Relaxed structures from a DFT study of OH adsorbed on Mo(321)

They can include metastable forms and reference structures, such as a clean host or a free molecule. Learned potentials proposed many of the starting structures, and made any amorphous part.

A slab (HMo66O), relaxed in rev-vdW-DF2 with the first 30 atoms held:
68
Lattice="9.9571 0 0 -1.9914 11.1768 0 0 0 22.5" pbc="T T F"
Mo 0 0 6
Mo 7.966 1.863 6
Mo 5.974 3.726 6
Mo 3.983 5.588 6
Mo 1.991 7.451 6
Mo 0 9.314 6
Mo 2.987 0.532 6.841
Mo 0.996 2.395 6.841
Mo 8.961 4.258 6.841
Mo 6.97 6.121 6.841
Mo 4.978 7.983 6.841
Mo 2.987 9.846 6.841
Mo 5.974 1.065 7.683
Mo 3.983 2.927 7.683
Mo 1.991 4.79 7.683
Mo 0 6.653 7.683
Mo 7.966 8.516 7.683
Mo 5.974 10.379 7.683
Mo 8.961 1.597 8.525
Mo 6.97 3.46 8.525
Mo 4.978 5.322 8.525
Mo 2.987 7.185 8.525
Mo 0.996 9.048 8.525
Mo -0.996 10.911 8.525
Mo 3.983 0.266 9.366
Mo 1.991 2.129 9.366
Mo 0 3.992 9.366
Mo 7.966 5.854 9.366
Mo 5.974 7.717 9.366
Mo 3.983 9.58 9.366
Mo 6.992 0.795 10.218
Mo 5.002 2.656 10.219
Mo 3.003 4.513 10.221
Mo 1.012 6.38 10.215
Mo -0.976 8.25 10.213
Mo 6.992 10.108 10.218
Mo 0.042 1.309 11.073
Mo 8.007 3.172 11.072
Mo 6.007 5.029 11.067
Mo 4.023 6.89 11.068
Mo 2.028 8.755 11.068
Mo 0.038 10.618 11.07
Mo 3.023 1.844 11.9
Mo 1.018 3.722 11.924
Mo -0.989 5.593 11.865
Mo 7.004 7.437 11.902
Mo 5.013 9.295 11.902
Mo 3.023 11.157 11.909
Mo 7.989 0.518 12.767
Mo 5.992 2.381 12.778
Mo 3.987 4.232 12.791
Mo 1.993 6.106 12.757
Mo 0.018 7.943 12.777
Mo 7.983 9.827 12.774
Mo 0.974 1.099 13.48
Mo 8.939 2.973 13.461
Mo 6.965 4.824 13.473
Mo 4.946 6.686 13.477
Mo 2.953 8.527 13.475
Mo 0.965 10.402 13.48
Mo 3.955 1.571 14.233
Mo 7.986 7.13 14.235
Mo 5.937 9.03 14.218
Mo 3.968 10.874 14.219
Mo 1.999 3.412 14.286
Mo -0.021 5.344 14.322
O 1.182 4.544 15.861
H 1.767 5.158 16.342

A slab (HMo66O), relaxed in rev-vdW-DF2 with the first 30 atoms held:
68
Lattice="9.9571 0 0 -1.9914 11.1768 0 0 0 22.5" pbc="T T F"
Mo 0 0 6
Mo 7.966 1.863 6
Mo 5.974 3.726 6
Mo 3.983 5.588 6
Mo 1.991 7.451 6
Mo 0 9.314 6
Mo 2.987 0.532 6.841
Mo 0.996 2.395 6.841
Mo 8.961 4.258 6.841
Mo 6.97 6.121 6.841
Mo 4.978 7.983 6.841
Mo 2.987 9.846 6.841
Mo 5.974 1.065 7.683
Mo 3.983 2.927 7.683
Mo 1.991 4.79 7.683
Mo 0 6.653 7.683
Mo 7.966 8.516 7.683
Mo 5.974 10.379 7.683
Mo 8.961 1.597 8.525
Mo 6.97 3.46 8.525
Mo 4.978 5.322 8.525
Mo 2.987 7.185 8.525
Mo 0.996 9.048 8.525
Mo -0.996 10.911 8.525
Mo 3.983 0.266 9.366
Mo 1.991 2.129 9.366
Mo 0 3.992 9.366
Mo 7.966 5.854 9.366
Mo 5.974 7.717 9.366
Mo 3.983 9.58 9.366
Mo 6.991 0.79 10.211
Mo 4.998 2.654 10.215
Mo 3.009 4.518 10.215
Mo 1.018 6.379 10.221
Mo -0.976 8.239 10.225
Mo 6.993 10.096 10.221
Mo 0.04 1.303 11.066
Mo 8.009 3.172 11.059
Mo 6.012 5.033 11.069
Mo 4.019 6.884 11.072
Mo 2.03 8.754 11.073
Mo 0.038 10.616 11.069
Mo 3.023 1.842 11.899
Mo 1.043 3.704 11.91
Mo -0.948 5.57 11.896
Mo 7 7.425 11.931
Mo 4.996 9.291 11.905
Mo 3.024 11.159 11.898
Mo 8.006 0.528 12.756
Mo 5.996 2.371 12.767
Mo 4.027 4.264 12.78
Mo 2.025 6.11 12.776
Mo 0.03 7.964 12.786
Mo 7.973 9.816 12.787
Mo 0.966 1.073 13.476
Mo 8.947 2.941 13.482
Mo 6.973 4.744 13.463
Mo 4.953 6.645 13.532
Mo 2.96 8.544 13.476
Mo 0.958 10.412 13.485
Mo 3.946 1.577 14.215
Mo 1.991 3.429 14.218
Mo -0.037 5.319 14.226
Mo 7.954 7.064 14.246
Mo 5.883 9.155 14.24
Mo 3.979 10.897 14.226
O 6.141 7.41 15.444
H 5.891 7.223 16.367
